Relaxed surfaces of TiIrSn (F-43m)

Miller indices refer to the conventional cell with roughly a = 6.2 Å. A slab's termination, or an adsorbate's site, needn't be the most stable one. Unless it was free, the lattice is the bulk crystal's, which may come from another functional.

A (100) slab (6 Ir, 6 Sn and 6 Ti atoms), relaxed in r2SCAN:
18
Lattice="6.1718 0 0 0 6.1718 0 0 0 23.9577" pbc="T T F"
Ir 1.543 4.629 7.642
Sn 3.306 0.222 8.805
Sn 5.952 2.864 8.805
Ti 2.866 3.3 9.081
Ti 0.22 5.958 9.081
Ir 1.543 1.543 10.393
Ir 4.629 4.629 10.383
Ti 3.081 0 11.979
Sn 6.148 0 11.979
Ti 0.004 3.086 11.979
Sn 3.11 3.086 11.979
Ir 4.629 1.543 13.575
Ir 1.543 4.629 13.564
Ti 0.22 0.214 14.876
Ti 2.866 2.872 14.876
Sn 5.952 3.308 15.153
Sn 3.306 5.95 15.153
Ir 1.543 1.543 16.316

A (100) slab with F added as an adsorbate (1 F, 6 Ir, 6 Sn and 6 Ti atoms), relaxed in r2SCAN with the first 11 atoms held:
19
Lattice="6.1718 0 0 0 6.1718 0 0 0 23.9577" pbc="T T F"
Ir 1.543 4.629 6.392
Sn 3.306 0.222 7.555
Sn 5.952 2.864 7.555
Ti 2.866 3.3 7.832
Ti 0.22 5.958 7.832
Ir 1.543 1.543 9.143
Ir 4.629 4.629 9.133
Ti 3.082 0 10.729
Sn 6.148 0 10.729
Ti 0.004 3.086 10.729
Sn 3.11 3.086 10.729
Ir 4.606 1.508 12.331
Ir 1.507 4.607 12.322
Ti 2.921 2.927 13.633
Ti 0.216 0.215 13.765
Sn 6.004 3.213 13.844
Sn 3.213 6.002 13.846
Ir 1.633 1.635 15.093
F 5.772 5.774 15.372
